Relaxed crystal structures

GdSbTe (P4/nmm), relaxed in r2SCAN:
{"group": "P4/nmm", "origin": 2, "cell": {"a": 4.286, "c": 9.4}, "sites": [["Sb", "2a", 0.75, 0.25, 0], ["Gd", "2c", 0.25, 0.25, 0.2771], ["Te", "2c", 0.25, 0.25, 0.6242]]}

BaRuRhSb2 (P4/nmm), relaxed in r2SCAN:
{"group": "P4/nmm", "origin": 2, "cell": {"a": 4.443, "c": 12.656}, "sites": [["Ba", "2c", 0.25, 0.25, 0.2455], ["Ru", "2a", 0.75, 0.25, 0], ["Rh", "2b", 0.75, 0.25, 0.5], ["Sb", "2c", 0.25, 0.25, 0.8965], ["Sb", "2c", 0.25, 0.25, 0.6067]]}

KRuRhSb2 (P4/nmm), relaxed in r2SCAN:
{"group": "P4/nmm", "origin": 2, "cell": {"a": 4.185, "c": 14.515}, "sites": [["K", "2c", 0.25, 0.25, 0.2429], ["Ru", "2a", 0.75, 0.25, 0], ["Rh", "2b", 0.75, 0.25, 0.5], ["Sb", "2c", 0.25, 0.25, 0.8952], ["Sb", "2c", 0.25, 0.25, 0.6041]]}

BaMnRuSb2 (P4/nmm), relaxed in r2SCAN:
{"group": "P4/nmm", "origin": 2, "cell": {"a": 4.442, "c": 13.451}, "sites": [["Ba", "2c", 0.25, 0.25, 0.2339], ["Ru", "2a", 0.75, 0.25, 0], ["Mn", "2b", 0.75, 0.25, 0.5], ["Sb", "2c", 0.25, 0.25, 0.9025], ["Sb", "2c", 0.25, 0.25, 0.6205]]}

KRhIrSb2 (P4/nmm), relaxed in r2SCAN:
{"group": "P4/nmm", "origin": 2, "cell": {"a": 4.179, "c": 14.493}, "sites": [["K", "2c", 0.25, 0.25, 0.2503], ["Ir", "2a", 0.75, 0.25, 0], ["Rh", "2b", 0.75, 0.25, 0.5], ["Sb", "2c", 0.25, 0.25, 0.8936], ["Sb", "2c", 0.25, 0.25, 0.6045]]}

KRhPtSb2 (P4/nmm), relaxed in r2SCAN:
{"group": "P4/nmm", "origin": 2, "cell": {"a": 4.321, "c": 13.719}, "sites": [["K", "2c", 0.25, 0.25, 0.2505], ["Pt", "2a", 0.75, 0.25, 0], ["Rh", "2b", 0.75, 0.25, 0.5], ["Sb", "2c", 0.25, 0.25, 0.8903], ["Sb", "2c", 0.25, 0.25, 0.605]]}

BaRuPdSb2 (P4/nmm), relaxed in r2SCAN:
{"group": "P4/nmm", "origin": 2, "cell": {"a": 4.591, "c": 11.678}, "sites": [["Ba", "2c", 0.25, 0.25, 0.2496], ["Ru", "2a", 0.75, 0.25, 0], ["Pd", "2b", 0.75, 0.25, 0.5], ["Sb", "2c", 0.25, 0.25, 0.8937], ["Sb", "2c", 0.25, 0.25, 0.6148]]}

BaNiRuSb2 (P4/nmm), relaxed in r2SCAN:
{"group": "P4/nmm", "origin": 2, "cell": {"a": 4.485, "c": 11.874}, "sites": [["Ba", "2c", 0.25, 0.25, 0.2549], ["Ru", "2a", 0.75, 0.25, 0], ["Ni", "2b", 0.75, 0.25, 0.5], ["Sb", "2c", 0.25, 0.25, 0.8916], ["Sb", "2c", 0.25, 0.25, 0.5958]]}

RaRuPdSb2 (P4/nmm), relaxed in r2SCAN:
{"group": "P4/nmm", "origin": 2, "cell": {"a": 4.564, "c": 12.615}, "sites": [["Ra", "2c", 0.25, 0.25, 0.2477], ["Ru", "2a", 0.75, 0.25, 0], ["Pd", "2b", 0.75, 0.25, 0.5], ["Sb", "2c", 0.25, 0.25, 0.9008], ["Sb", "2c", 0.25, 0.25, 0.6063]]}

BaRuZnSb2 (P4/nmm), relaxed in r2SCAN:
{"group": "P4/nmm", "origin": 2, "cell": {"a": 4.433, "c": 13.4}, "sites": [["Ba", "2c", 0.25, 0.25, 0.2362], ["Ru", "2a", 0.75, 0.25, 0], ["Zn", "2b", 0.75, 0.25, 0.5], ["Sb", "2c", 0.25, 0.25, 0.902], ["Sb", "2c", 0.25, 0.25, 0.6207]]}
